Relaxed structures from a DFT study of these cases:
- an O vacancy with added S near the interface of amorphous SiO2 on amorphous InGaZnO4
- an O vacancy near the interface of amorphous SiO2 on amorphous InGaZnO4

They can include metastable forms and reference structures, such as a clean host or a free molecule. Learned potentials proposed many of the starting structures, and made any amorphous part.

A periodic cell (Ga20In20O149SSi35Zn20, charge +3, net moment 1 μB), relaxed in r2SCAN:
245
Lattice="11 0 0 0 11 0 0 0 26.3236" pbc="T T T"
Si 9.331 10.065 0.141
O 4.752 10.257 0.114
O 7.64 9.947 0.248
O 6.746 1.878 0.365
O 9.799 0.525 0.509
Zn 8.875 2.127 0.505
O 1.581 7.461 0.51
O 4.675 3.719 0.553
Zn 0.463 5.79 0.57
Ga 6.292 0.152 0.725
O 2.179 2.492 0.737
O 2.097 10.39 0.811
In 5.417 5.771 0.88
O 9.553 6.008 0.997
O 6.617 7.465 1.163
O 10.027 9.012 1.199
In 8.604 7.567 1.85
Ga 0.951 8.724 1.864
Zn 3.051 3.857 1.951
O 9.125 3.204 2.112
In 1.9 0.984 2.176
O 1.106 4.72 2.189
O 6.059 10.834 2.509
Zn 4.611 9.405 2.631
O 4.334 5.405 2.676
Ga 10.74 3.595 2.834
O 2.743 8.462 2.829
O 0.052 7.457 3.087
O 0.755 10.254 3.137
O 6.064 2.864 3.207
Zn 7.899 2.417 3.3
O 3.507 10.952 3.343
O 0.534 2.038 3.4
O 3.204 2.575 3.483
Zn 3.708 7.004 3.722
O 8.188 8.534 3.669
Ga 5.579 4.53 3.789
Zn 0.886 5.879 3.845
Zn 7.425 10.283 3.821
O 7.043 5.65 3.911
In 5.035 1.239 3.997
Ga 2.263 9.827 4.147
O 8.571 0.84 4.206
O 5.162 8.269 4.229
O 10.399 4.479 4.505
In 10.649 0.584 4.611
In 9.997 8.103 4.744
Zn 6.86 7.432 4.819
O 2.451 6.147 4.97
Ga 2.548 2.184 5.167
In 8.441 4.913 5.298
O 6.221 10.952 5.29
O 1.736 0.552 5.458
O 4.82 4.635 5.484
O 7.288 3.197 5.69
O 2.705 9.015 5.708
O 10.586 9.791 5.684
O 4.257 1.888 5.949
O 8.657 6.923 5.879
Zn 5.052 9.38 5.912
O 0.236 6.994 6.147
In 7.835 1.205 6.315
O 1.838 3.531 6.327
Zn 10.81 3.521 6.284
Ga 3.164 4.947 6.265
O 10.029 1.72 6.396
Ga 1.956 7.519 6.499
Ga 5.683 3.537 6.756
O 6.21 7.981 6.864
O 9.417 4.667 7.276
In 2.088 10.457 7.289
O 3.227 6.429 7.433
Ga 10.02 6.476 7.443
Zn 10.02 10.166 7.429
O 8.158 10.372 7.454
O 4.313 10.164 7.584
Ga 4.544 0.995 7.677
O 6.167 1.884 7.677
O 3.962 3.903 7.874
O 6.475 4.928 7.884
Zn 5.252 6.613 7.889
Ga 7.472 8.746 7.955
O 1.635 8.561 8.15
O 2.768 1.271 8.293
Ga 2.345 3.056 8.392
O 0.358 10.982 8.441
Zn 10.325 1.666 8.454
O 8.834 7.529 8.526
O 8.47 2.248 8.645
Ga 7.981 4.067 8.671
O 0.533 3.197 8.848
O 0.427 6.108 8.775
In 2.344 7.001 9.421
Ga 6.806 1.587 9.532
O 4.575 7.621 9.507
O 5.066 0.753 9.681
Zn 4.801 4.123 9.736
O 6.972 9.074 9.729
Ga 10.867 4.668 9.756
In 4.841 9.665 9.794
O 9.009 5.025 9.949
Zn 0.831 9.671 9.965
O 6.573 3.388 10.135
O 3.078 3.117 10.24
Ga 8.452 6.793 10.192
O 2.752 10.115 10.477
O 3.645 5.61 10.581
In 2.99 1.135 10.707
O 10.291 10.611 10.799
O 7.516 0.857 11.088
O 6.715 6.219 11.102
O 1.419 8.06 11.075
In 8.366 9.904 11.088
Ga 4.827 6.924 11.317
O 0.681 5.018 11.399
O 9.24 7.706 11.515
O 9.667 2.689 11.553
Zn 2.538 4.341 11.634
Ga 10.528 1.078 11.908
O 4.812 8.764 11.938
O 1.307 1.632 12.075
In 7.59 2.793 12.065
In 0.225 7.009 12.413
O 3.786 0.453 12.524
S 7.26 5.512 12.521
In 2.758 9.261 12.621
Zn 10.729 3.875 12.684
O 5.591 2.596 12.892
O 7.58 9.489 12.967
O 4.595 6.335 13.081
O 9.874 0.083 13.42
Si 4.859 1.218 13.451
O 2.894 4.481 13.537
O 2.112 7.174 13.521
Zn 8.492 7.869 13.542
O 10.19 5.556 13.599
Ga 5.732 9.218 13.579
O 10.406 8.434 13.767
O 1.327 10.318 13.829
O 5.952 0.126 13.89
Si 3.223 6.08 13.905
Zn 7.899 0.218 14.002
O 8.228 2.153 14.071
In 1.784 1.506 14.165
O 10.899 2.675 14.178
Si 10.777 9.938 14.197
In 4.818 3.845 14.527
O 6.502 7.818 14.53
O 4.009 9.28 14.503
O 3.929 1.912 14.615
O 6.427 5.076 14.853
Si 9.499 2.591 15.018
Si 9.735 5.513 15.164
O 8.521 6.609 15.291
Si 6.855 6.536 15.435
O 9.137 4.076 15.548
O 3.602 5.87 15.511
O 10.344 10.1 15.752
O 1.624 1.747 16.146
O 10.97 5.85 16.116
Si 4.024 9.609 16.114
O 9.681 1.608 16.274
O 5.355 10.475 16.379
O 7.865 10.839 16.407
O 2.741 10.42 16.638
Si 9.473 0.07 16.709
O 4.402 3.809 16.777
Si 3.509 5.207 17.017
O 6.459 6.777 16.971
O 4.238 8.272 16.977
Si 6.479 0.204 17.232
O 6.17 1.811 17.202
Si 2.319 0.872 17.279
O 2.003 4.877 17.444
Si 0.516 5.542 17.602
Si 4.874 2.578 17.832
O 3.652 1.557 17.939
Si 5.227 7.354 17.862
O 4.276 6.055 18.145
O 9.838 10.778 18.234
O 0.628 6.994 18.287
O 10.547 4.561 18.439
O 1.297 0.682 18.51
O 6.533 10.662 18.75
O 5.865 8.119 19.139
Si 10.835 0.661 19.181
O 5.3 3.258 19.222
O 10.072 2.085 19.265
O 2.639 8.112 19.582
Si 10.335 3.598 19.734
Si 1.2 7.385 19.736
Si 5.932 9.612 19.84
O 4.393 9.952 20.217
O 3.137 3.998 20.424
O 0.208 8.397 20.504
O 0.02 0.014 20.636
O 0.674 3.526 20.616
Si 4.728 3.902 20.597
O 1.396 6.031 20.58
O 9.134 4.151 20.689
O 5.263 5.417 20.814
Si 3.359 8.872 20.826
Si 1.79 4.561 21.089
O 6.751 9.707 21.218
Si 0.603 9.71 21.385
O 2.212 9.683 21.625
O 4.092 7.721 21.725
O 5.088 2.997 21.88
Si 5.015 6.429 22.056
Si 8.869 3.965 22.278
O 6.484 6.941 22.447
O 7.62 2.991 22.53
O 1.914 4.652 22.689
Si 6.818 10.34 22.736
O 6.132 0.807 22.793
O 10.931 9.67 22.835
Si 6.167 2.405 22.929
O 8.918 8 22.867
O 10.231 3.443 22.975
O 8.409 10.57 23.024
O 8.545 5.381 23.065
Si 7.858 6.861 23.246
O 4.354 5.549 23.276
Si 9.471 9.427 23.432
O 6.157 9.385 23.843
Si 2.922 5.034 23.877
O 5.78 2.856 24.453
Si 10.613 3.425 24.552
O 2.362 6.325 24.699
O 0.765 2.325 24.825
O 2.993 3.682 24.793
O 7.584 6.912 24.858
O 9.66 9.409 25.029
O 2.855 9.065 25.065
O 3.022 0.901 25.155
O 10.933 4.904 25.186
O 9.158 3.146 25.264
Si 2.273 2.352 25.431
In 8.734 5.242 25.61
In 6.198 8.442 25.626
Si 2.768 7.547 25.681
Si 3.16 10.442 25.9
Si 5.963 3.188 26.028
O 4.324 7.248 26.151
O 6.893 4.525 26.265

A periodic cell (Ga20In20O149SSi35Zn20, charge +1, net moment 1 μB), relaxed in r2SCAN:
245
Lattice="11 0 0 0 11 0 0 0 26.3236" pbc="T T T"
O 6.883 4.549 0.012
Si 9.324 10.08 0.128
O 4.749 10.284 0.082
O 7.631 9.965 0.189
O 6.721 1.891 0.407
O 9.771 0.545 0.495
O 1.542 7.476 0.513
Zn 8.835 2.143 0.59
O 4.646 3.754 0.584
Zn 0.447 5.783 0.569
Ga 6.286 0.154 0.727
O 2.163 2.498 0.724
O 2.104 10.419 0.803
In 5.397 5.805 0.923
O 9.54 6.011 0.993
O 6.622 7.485 1.166
O 9.998 9.026 1.196
In 8.616 7.561 1.884
Ga 0.919 8.71 1.894
Zn 3.012 3.865 1.957
In 1.909 0.993 2.182
O 9.052 3.201 2.19
O 1.069 4.719 2.183
O 6.063 10.784 2.495
Zn 4.608 9.366 2.65
O 4.294 5.41 2.682
Ga 10.697 3.595 2.845
O 2.703 8.444 2.832
O 10.98 7.455 3.092
O 0.75 10.251 3.117
O 6.017 2.838 3.158
O 3.518 10.915 3.324
O 0.491 2.024 3.355
O 3.17 2.529 3.44
Zn 7.866 2.442 3.466
O 8.166 8.507 3.692
Ga 5.543 4.499 3.768
Zn 3.658 6.992 3.755
Zn 7.407 10.252 3.846
O 7.007 5.618 3.918
Zn 0.824 5.876 3.864
In 5.043 1.198 3.986
O 8.566 0.784 4.227
O 5.138 8.227 4.219
Ga 2.25 9.829 4.152
O 10.363 4.498 4.492
In 10.652 0.568 4.6
In 9.966 8.108 4.792
Zn 6.825 7.393 4.854
O 2.397 6.132 4.967
Ga 2.568 2.178 5.157
In 8.387 4.897 5.341
O 6.188 10.899 5.283
O 1.773 0.528 5.398
O 4.76 4.57 5.436
O 7.285 3.093 5.582
O 2.694 8.976 5.697
O 10.683 9.775 5.689
O 4.281 1.883 5.922
O 8.616 6.917 5.891
Zn 5.027 9.33 5.925
O 0.192 7 6.175
O 10.091 1.713 6.345
O 1.841 3.518 6.259
Zn 10.837 3.526 6.259
Ga 3.138 4.927 6.264
In 7.883 1.148 6.354
Ga 1.924 7.5 6.523
Ga 5.628 3.445 6.693
O 6.156 7.907 6.857
O 9.433 4.63 7.218
In 2.063 10.439 7.249
O 8.21 10.214 7.296
O 3.191 6.394 7.419
Ga 9.977 6.457 7.485
Zn 10.062 10.081 7.457
O 6.151 1.78 7.637
O 4.287 10.119 7.585
Ga 4.519 0.939 7.683
O 6.528 4.865 7.657
O 3.972 3.876 7.873
Ga 7.457 8.654 7.927
Zn 5.257 6.544 7.975
O 2.76 1.231 8.212
O 1.632 8.567 8.17
Zn 10.367 1.649 8.413
Ga 2.39 2.996 8.45
O 0.372 10.962 8.441
O 8.475 2.141 8.474
Ga 7.947 3.98 8.573
O 8.755 7.437 8.573
O 0.427 6.075 8.729
O 0.566 3.184 8.79
In 2.326 6.956 9.423
Ga 6.791 1.483 9.473
O 4.436 7.601 9.485
O 6.905 9.177 9.625
O 5.033 0.707 9.722
Ga 10.826 4.63 9.688
Zn 4.842 4.093 9.798
O 8.988 4.92 9.826
In 4.794 9.596 9.796
O 6.623 3.319 9.934
Zn 0.94 9.682 10.015
O 3.134 3.046 10.238
Ga 8.234 6.598 10.243
O 3.59 5.551 10.577
O 6.478 6.162 10.599
O 2.854 10.133 10.741
O 10.351 10.512 10.792
O 7.655 0.785 10.94
In 3.141 1.141 10.984
In 8.415 9.787 10.976
O 1.42 8.022 11.063
O 0.58 5.029 11.329
Ga 4.879 6.742 11.337
O 9.771 2.624 11.422
O 9.154 7.622 11.434
Zn 2.417 4.294 11.54
Ga 10.591 1.011 11.861
In 7.727 2.757 11.857
O 1.295 1.691 11.983
O 4.777 8.526 12.03
O 5.698 2.566 12.414
In 0.164 6.978 12.357
Zn 10.617 3.913 12.638
S 7.63 5.154 12.664
In 2.716 8.976 12.74
O 7.56 9.48 12.846
O 3.596 1.094 13.053
O 4.512 5.785 13.118
O 9.884 0.075 13.366
O 2.14 6.939 13.43
Zn 8.438 7.808 13.427
Si 5.091 1.542 13.546
O 2.421 4.228 13.472
Ga 5.762 9.213 13.551
O 5.934 0.158 13.672
O 10.266 5.573 13.675
O 10.321 8.403 13.687
O 1.312 10.158 13.707
Zn 7.897 0.231 13.771
Si 3.061 5.692 13.924
In 1.923 2.083 14.013
O 8.212 2.145 14.017
O 10.851 2.7 14.125
In 5.755 4.257 14.12
Si 10.779 9.897 14.116
O 6.63 7.766 14.422
O 4.072 9.244 14.508
O 4.972 2.496 14.83
Si 9.468 2.587 14.979
Si 9.771 5.517 15.227
O 9.105 4.074 15.523
O 3.398 5.665 15.507
O 8.646 6.679 15.464
O 6.321 5.362 15.694
Si 6.998 6.789 15.683
O 10.337 10.069 15.679
O 2.069 2.091 15.992
Si 4.037 9.733 16.08
O 9.716 1.586 16.215
O 0.057 5.731 16.158
O 5.374 10.616 16.279
O 2.728 10.586 16.458
O 7.881 10.81 16.467
Si 9.49 0.042 16.65
Si 2.453 1.053 17.138
O 4.393 3.785 17.08
Si 3.583 5.162 17.05
O 6.636 7.527 17.072
O 4.172 8.506 17.109
Si 6.496 0.218 17.252
O 6.299 1.821 17.385
O 2.091 4.986 17.671
Si 0.576 5.55 17.668
Si 4.955 2.56 17.948
Si 5.234 7.568 17.893
O 3.776 1.453 18.004
O 4.449 6.165 17.983
O 1.258 0.958 18.219
O 9.919 10.785 18.174
O 0.557 7.035 18.316
O 10.577 4.576 18.497
O 6.439 10.579 18.74
Si 10.909 0.733 19.05
O 10.06 2.093 19.286
O 5.696 8.129 19.349
O 5.358 3.114 19.423
O 2.595 8.143 19.639
Si 10.331 3.601 19.765
Si 1.151 7.412 19.757
Si 5.848 9.653 19.922
O 3.118 4.023 20.422
O 4.328 10.014 20.374
O 0.268 0.055 20.461
O 0.156 8.42 20.538
O 1.345 6.051 20.596
O 0.649 3.535 20.684
Si 4.699 3.874 20.671
O 9.107 4.143 20.706
O 5.249 5.389 20.872
Si 3.324 8.865 20.902
Si 1.776 4.586 21.094
O 6.725 9.803 21.265
Si 0.597 9.759 21.351
O 2.166 9.616 21.745
O 4.048 7.694 21.78
O 4.953 3.034 22.03
Si 5.011 6.431 22.085
Si 8.819 3.977 22.288
O 6.483 6.972 22.436
O 7.532 3.047 22.541
O 1.935 4.698 22.693
O 10.805 9.868 22.733
Si 6.732 10.38 22.798
O 6.055 0.848 22.885
O 8.901 8.053 22.876
Si 6.097 2.447 22.999
O 10.155 3.421 23.007
O 8.542 5.415 23.059
Si 7.853 6.894 23.242
O 8.306 10.615 23.151
O 4.38 5.578 23.346
Si 9.427 9.496 23.436
O 6.05 9.38 23.849
Si 2.931 5.052 23.896
O 5.77 2.904 24.526
Si 10.572 3.423 24.575
O 2.355 6.33 24.73
O 0.744 2.338 24.819
O 2.98 3.69 24.795
O 7.569 6.932 24.853
O 9.716 9.436 25.019
O 3.003 0.914 25.127
O 2.835 9.074 25.069
O 10.904 4.914 25.175
O 9.137 3.152 25.327
Si 2.254 2.36 25.424
In 8.704 5.255 25.617
In 6.173 8.455 25.637
Si 2.745 7.565 25.703
Si 3.154 10.462 25.889
Si 5.948 3.215 26.098
O 4.298 7.277 26.194

A periodic cell (Ga20In20O149SSi35Zn20), relaxed in r2SCAN:
245
Lattice="11 0 0 0 11 0 0 0 26.3236" pbc="T T T"
O 6.901 4.514 0.016
Si 9.344 10.018 0.128
O 4.792 10.26 0.057
O 7.65 9.913 0.175
O 6.75 1.844 0.372
O 9.792 0.49 0.455
O 1.548 7.446 0.526
Zn 8.867 2.09 0.6
O 4.665 3.705 0.58
Zn 0.458 5.735 0.628
Ga 6.322 0.116 0.733
O 2.184 2.471 0.745
O 2.169 10.418 0.818
In 5.395 5.761 0.911
O 9.545 5.966 1
O 6.616 7.444 1.169
O 10.003 8.975 1.214
In 8.613 7.506 1.887
Ga 0.944 8.636 1.947
Zn 3.01 3.831 1.999
In 1.967 0.957 2.219
O 9.08 3.114 2.204
O 1.081 4.67 2.225
O 6.115 10.71 2.492
O 4.318 5.346 2.674
Zn 4.662 9.295 2.682
O 2.743 8.384 2.848
Ga 10.709 3.529 2.885
O 6.053 2.747 3.098
O 0.02 7.381 3.108
O 0.816 10.201 3.117
O 3.584 10.855 3.345
O 0.526 1.962 3.382
Zn 7.925 2.353 3.519
O 3.207 2.476 3.469
Ga 5.583 4.405 3.727
O 8.184 8.41 3.701
Zn 3.699 6.924 3.759
O 7.042 5.512 3.949
Zn 7.454 10.165 3.85
In 5.118 1.127 4
Zn 0.815 5.799 3.97
O 8.654 0.642 4.222
O 5.19 8.139 4.219
Ga 2.304 9.776 4.175
O 10.356 4.426 4.514
In 10.721 0.483 4.636
In 9.973 8.025 4.8
Zn 6.847 7.29 4.877
O 2.47 6.061 4.994
Ga 2.65 2.139 5.203
O 6.236 10.794 5.291
O 1.858 0.48 5.423
O 4.81 4.437 5.397
O 7.359 2.839 5.459
In 8.295 4.78 5.502
O 2.819 8.914 5.7
O 10.859 9.644 5.651
O 4.371 1.811 5.947
O 8.631 6.84 5.906
Zn 5.039 9.281 5.939
O 0.231 6.85 6.111
Zn 10.911 3.468 6.222
O 1.933 3.48 6.325
Ga 3.277 4.906 6.322
In 7.986 0.991 6.383
O 10.169 1.652 6.354
Ga 1.956 7.431 6.469
Ga 5.71 3.287 6.63
O 6.163 7.889 6.89
O 9.568 4.535 7.232
O 8.458 10.059 7.19
O 6.844 4.615 7.344
In 2.164 10.384 7.27
O 3.241 6.393 7.459
Ga 10.012 6.385 7.475
Zn 10.314 9.745 7.488
O 4.319 10.101 7.643
O 6.251 1.654 7.671
Ga 4.579 0.914 7.755
O 4.088 3.835 7.86
Ga 7.523 8.639 7.884
O 1.472 8.5 8.021
O 2.815 1.228 8.232
Zn 5.153 6.871 8.214
Zn 10.449 1.545 8.396
Ga 2.422 2.999 8.424
O 0.47 10.896 8.441
O 8.555 2.018 8.54
Ga 8.064 3.858 8.509
O 8.804 7.425 8.538
O 0.422 5.993 8.734
O 0.599 3.117 8.849
In 2.175 7.006 9.426
O 6.916 9.385 9.494
Ga 6.848 1.484 9.563
O 4.122 7.847 9.59
Zn 4.872 4.156 9.742
Ga 10.809 4.552 9.732
O 5.056 0.781 9.812
O 8.967 4.9 9.787
O 6.658 3.357 9.868
O 6.25 6.4 9.923
In 4.819 9.703 9.938
Zn 0.945 9.855 10.129
O 3.145 3.119 10.22
Ga 8.111 6.536 10.176
O 3.596 5.604 10.51
O 10.299 10.701 10.711
O 2.83 10.243 10.849
In 8.446 9.794 10.887
In 3.126 1.252 11.028
O 1.324 8.133 11.046
O 7.706 0.893 11.106
O 0.586 5.121 11.323
Ga 4.871 6.796 11.251
O 9.079 7.663 11.282
O 9.784 2.833 11.401
Zn 2.437 4.387 11.513
Ga 10.524 1.175 11.823
In 7.731 3.083 11.816
O 1.257 1.777 11.988
O 4.798 8.571 12.034
In 0.07 7.062 12.316
O 5.701 2.695 12.364
S 7.454 5.469 12.547
Zn 10.673 4.037 12.701
O 7.476 9.509 12.699
In 2.682 9.021 12.751
O 3.586 1.28 13.087
O 4.412 5.879 13.091
O 9.831 0.186 13.286
Zn 7.824 0.424 13.286
Zn 8.304 7.798 13.302
O 2.056 7.026 13.426
Si 5.11 1.697 13.529
O 2.333 4.314 13.453
O 5.9 0.271 13.622
O 10.168 8.503 13.568
Ga 5.75 9.325 13.551
O 10.259 5.676 13.699
O 1.227 10.184 13.67
O 8.178 2.282 13.892
Si 2.98 5.774 13.912
In 1.875 2.177 14.016
Si 10.675 9.972 14.036
O 10.811 2.761 14.139
In 5.761 4.436 14.065
O 6.638 7.96 14.507
O 4.036 9.347 14.488
O 5.055 2.654 14.812
Si 9.386 2.654 14.931
Si 9.718 5.585 15.232
O 9.041 4.139 15.496
O 3.32 5.728 15.497
O 8.621 6.75 15.53
O 10.244 10.127 15.6
O 6.237 5.527 15.68
Si 6.984 6.92 15.72
O 2.078 2.186 15.99
Si 4.002 9.818 16.066
O 9.577 1.628 16.159
O 0.009 5.744 16.179
O 5.332 10.704 16.271
O 2.692 10.668 16.458
Si 9.424 0.079 16.611
O 7.835 10.784 16.596
Si 3.548 5.217 17.03
Si 2.448 1.143 17.133
O 4.396 3.863 17.073
O 6.611 7.608 17.136
O 4.137 8.581 17.087
Si 6.449 0.266 17.279
O 6.299 1.878 17.381
O 2.066 4.99 17.667
Si 0.549 5.55 17.673
Si 4.961 2.632 17.927
Si 5.178 7.639 17.896
O 3.779 1.528 17.991
O 4.38 6.243 17.971
O 9.978 10.818 18.1
O 1.268 1.079 18.231
O 0.548 7.028 18.341
O 10.562 4.571 18.514
O 6.306 10.66 18.781
Si 10.918 0.754 19.023
O 10.034 2.084 19.313
O 5.37 3.17 19.408
O 5.597 8.188 19.371
O 2.573 8.156 19.682
Si 10.32 3.593 19.778
Si 1.14 7.4 19.782
Si 5.774 9.702 19.957
O 0.289 0.024 20.408
O 3.111 3.989 20.436
O 4.271 10.05 20.473
O 1.356 6.037 20.614
O 0.126 8.39 20.563
O 0.642 3.523 20.692
Si 4.698 3.886 20.669
O 9.107 4.139 20.73
O 5.205 5.415 20.872
Si 3.287 8.868 20.962
Si 1.774 4.566 21.105
Si 0.559 9.749 21.346
O 6.698 9.813 21.275
O 4.027 7.699 21.83
O 2.11 9.589 21.803
O 4.989 3.039 22.016
Si 4.991 6.432 22.108
Si 8.831 3.948 22.311
O 6.477 6.945 22.447
O 7.561 2.994 22.554
O 1.935 4.673 22.705
O 10.729 9.908 22.7
Si 6.689 10.355 22.821
O 6.026 0.831 22.906
O 8.889 8.024 22.871
Si 6.107 2.429 23.002
O 10.176 3.408 23.024
O 8.532 5.382 23.085
O 8.253 10.573 23.218
Si 7.845 6.866 23.256
O 4.375 5.561 23.361
Si 9.398 9.467 23.448
O 5.993 9.338 23.845
Si 2.924 5.041 23.912
O 5.779 2.903 24.519
Si 10.596 3.396 24.595
O 2.344 6.332 24.72
O 0.768 2.311 24.832
O 2.98 3.687 24.818
O 7.569 6.91 24.865
O 9.739 9.365 25.018
O 3.038 0.906 25.129
O 2.846 9.061 25.082
O 10.927 4.884 25.201
O 9.159 3.117 25.338
Si 2.277 2.342 25.448
In 8.718 5.221 25.621
In 6.162 8.43 25.646
Si 2.744 7.55 25.711
Si 3.192 10.452 25.894
Si 5.971 3.176 26.099
O 4.295 7.243 26.192

A periodic cell (Ga20In20O149SSi35Zn20, charge +3, net moment 1 μB), relaxed in r2SCAN:
245
Lattice="11 0 0 0 11 0 0 0 26.3236" pbc="T T T"
O 4.732 10.217 0.133
Si 9.328 10.035 0.163
O 6.738 1.834 0.35
O 7.634 9.893 0.257
O 9.778 0.497 0.54
Zn 8.865 2.103 0.517
O 1.574 7.417 0.493
O 4.66 3.665 0.56
Zn 0.431 5.763 0.615
Ga 6.29 0.111 0.727
O 2.164 2.428 0.755
O 2.071 10.328 0.814
In 5.382 5.729 0.864
O 9.511 5.993 1
O 6.519 7.468 1.178
O 10.021 8.98 1.219
In 8.523 7.568 1.769
Ga 0.995 8.685 1.841
Zn 3.042 3.798 1.956
O 9.134 3.17 2.133
In 1.907 0.92 2.196
O 1.116 4.66 2.192
O 6.082 10.789 2.512
Zn 4.662 9.344 2.619
O 4.333 5.341 2.666
Ga 10.771 3.516 2.84
O 2.82 8.412 2.807
O 0.169 7.379 3.037
O 6.084 2.783 3.189
O 0.788 10.169 3.164
Zn 7.918 2.313 3.289
O 3.53 10.907 3.332
O 0.536 1.951 3.409
O 3.218 2.535 3.507
O 8.204 8.49 3.624
Zn 3.771 6.953 3.711
Ga 5.575 4.446 3.761
Zn 7.445 10.232 3.828
O 7.032 5.578 3.855
Zn 0.95 5.81 3.873
In 5.052 1.18 4.014
Ga 2.318 9.751 4.136
O 8.611 0.765 4.211
O 5.214 8.217 4.24
O 10.454 4.41 4.502
In 10.059 8.08 4.605
In 10.685 0.515 4.684
Zn 6.901 7.361 4.781
O 2.543 6.096 4.974
Ga 2.582 2.139 5.194
In 8.46 4.792 5.167
O 6.241 10.89 5.298
O 1.772 0.508 5.481
O 4.853 4.553 5.469
O 7.304 3.117 5.67
O 8.724 6.823 5.709
O 2.792 8.973 5.71
O 10.631 9.682 5.681
Zn 5.08 9.329 5.927
O 4.29 1.831 5.971
O 0.331 6.894 6.034
In 7.875 1.144 6.314
O 1.873 3.496 6.349
Zn 10.84 3.486 6.317
Ga 3.227 4.896 6.285
O 10.047 1.715 6.388
Ga 2.027 7.463 6.471
Ga 5.725 3.489 6.758
O 6.279 7.948 6.883
O 9.389 4.642 7.196
Ga 9.993 6.418 7.168
In 2.143 10.409 7.298
O 8.298 10.399 7.427
O 3.231 6.364 7.478
Zn 10.12 9.706 7.504
O 4.356 10.145 7.623
Ga 4.593 0.982 7.716
O 6.223 1.854 7.711
O 6.481 4.923 7.844
O 3.999 3.852 7.88
Ga 7.487 8.838 7.926
Zn 5.298 6.622 7.965
O 1.633 8.475 8.101
O 9.169 7.847 8.222
O 2.809 1.241 8.329
Zn 10.307 1.501 8.394
Ga 2.353 3.026 8.389
O 0.374 10.854 8.369
Ga 7.982 4.115 8.649
O 8.519 2.291 8.731
O 0.523 3.134 8.81
O 0.185 6.119 8.96
In 2.326 6.997 9.446
O 4.567 7.633 9.542
Ga 6.872 1.608 9.612
O 6.991 9.251 9.649
Zn 4.793 4.166 9.742
O 5.133 0.769 9.754
Ga 9.63 6.878 9.77
In 4.865 9.669 9.824
O 8.989 5.107 9.895
Ga 10.729 4.316 9.985
Zn 0.873 9.769 10.024
O 6.571 3.427 10.126
O 3.071 3.159 10.238
O 2.777 10.171 10.508
O 3.6 5.64 10.609
In 3.06 1.184 10.727
O 10.313 10.806 10.688
In 8.473 9.867 10.985
O 1.453 8.116 11.088
O 7.663 0.982 11.234
O 6.498 6.136 11.165
O 9.511 7.867 11.232
O 9.847 2.955 11.403
O 0.681 5.079 11.433
Ga 4.776 6.938 11.394
Zn 2.529 4.36 11.659
Ga 10.566 1.245 11.823
In 7.639 3.09 12.015
O 4.788 8.797 11.968
O 1.35 1.731 12.074
S 7.456 5.716 12.338
In 0.228 7.1 12.458
O 3.78 0.542 12.581
In 2.762 9.315 12.654
Zn 10.85 4.002 12.833
O 7.553 9.483 12.811
O 5.607 2.695 12.884
O 4.505 6.374 13.165
O 9.875 0.201 13.285
Zn 7.862 0.423 13.416
Si 4.892 1.316 13.466
O 2.796 4.527 13.578
O 10.148 5.666 13.639
O 2.041 7.248 13.596
Ga 5.731 9.291 13.583
Zn 8.431 8.017 13.722
O 10.316 8.553 13.704
O 1.291 10.385 13.797
O 5.987 0.195 13.861
O 8.262 2.291 13.919
Si 3.128 6.122 13.968
Si 10.722 10.06 14.127
In 1.827 1.557 14.16
O 10.895 2.7 14.189
In 4.814 3.951 14.525
O 4.004 9.352 14.512
O 3.974 2.001 14.645
O 6.524 7.911 14.559
O 6.378 5.162 14.936
Si 9.461 2.644 14.983
Si 9.695 5.576 15.208
O 8.491 6.671 15.375
O 9.111 4.123 15.534
Si 6.812 6.604 15.486
O 3.502 5.92 15.566
O 10.259 10.196 15.664
O 1.615 1.819 16.133
O 10.948 5.875 16.15
Si 3.991 9.68 16.128
O 9.553 1.651 16.231
O 5.313 10.547 16.394
O 2.696 10.493 16.623
O 7.819 10.804 16.567
Si 9.405 0.11 16.692
O 4.383 3.87 16.801
O 6.408 6.899 17.008
O 4.169 8.344 17.001
Si 3.463 5.238 17.06
O 6.169 1.865 17.214
Si 6.434 0.248 17.285
Si 2.309 0.951 17.276
O 1.966 4.878 17.502
Si 0.485 5.553 17.639
Si 4.875 2.633 17.832
O 3.654 1.609 17.927
Si 5.155 7.428 17.892
O 4.224 6.115 18.17
O 9.91 10.802 18.176
O 0.605 7.001 18.331
O 1.31 0.801 18.527
O 10.494 4.577 18.456
O 6.391 10.748 18.821
Si 10.839 0.696 19.166
O 5.298 3.3 19.23
O 5.777 8.18 19.181
O 10.021 2.091 19.273
Si 10.296 3.602 19.744
O 2.607 8.115 19.652
Si 1.167 7.384 19.786
Si 5.855 9.661 19.897
O 4.33 9.978 20.339
O 3.115 4.009 20.41
O 0.163 8.393 20.542
O 0.022 0.019 20.608
O 0.648 3.516 20.605
Si 4.706 3.922 20.602
O 1.356 6.027 20.63
O 9.11 4.162 20.715
O 5.229 5.439 20.836
Si 3.312 8.869 20.91
Si 1.765 4.543 21.091
O 6.724 9.716 21.248
Si 0.556 9.722 21.399
O 2.152 9.666 21.701
O 4.046 7.711 21.802
O 5.063 3.01 21.882
Si 4.979 6.421 22.099
Si 8.848 3.959 22.3
O 7.596 2.987 22.543
O 6.449 6.929 22.499
O 1.901 4.58 22.692
O 6.081 0.812 22.799
O 10.856 9.721 22.832
Si 6.759 10.342 22.766
Si 6.135 2.408 22.93
O 8.879 8 22.894
O 10.211 3.433 22.99
O 8.524 5.372 23.104
O 8.339 10.567 23.105
O 4.332 5.508 23.302
Si 7.832 6.852 23.281
Si 9.423 9.431 23.462
Si 2.894 4.988 23.883
O 6.068 9.393 23.86
O 5.753 2.852 24.456
Si 10.596 3.391 24.568
O 2.311 6.294 24.663
O 0.743 2.285 24.839
O 2.962 3.65 24.821
O 7.563 6.905 24.895
O 2.843 9.027 25.056
O 9.667 9.387 25.05
O 2.999 0.857 25.166
O 10.914 4.862 25.221
O 9.134 3.107 25.267
Si 2.251 2.308 25.447
In 8.718 5.204 25.61
Si 2.741 7.5 25.65
In 6.131 8.416 25.617
Si 3.142 10.396 25.903
Si 5.95 3.15 26.033
O 4.297 7.181 26.101
O 6.877 4.491 26.279
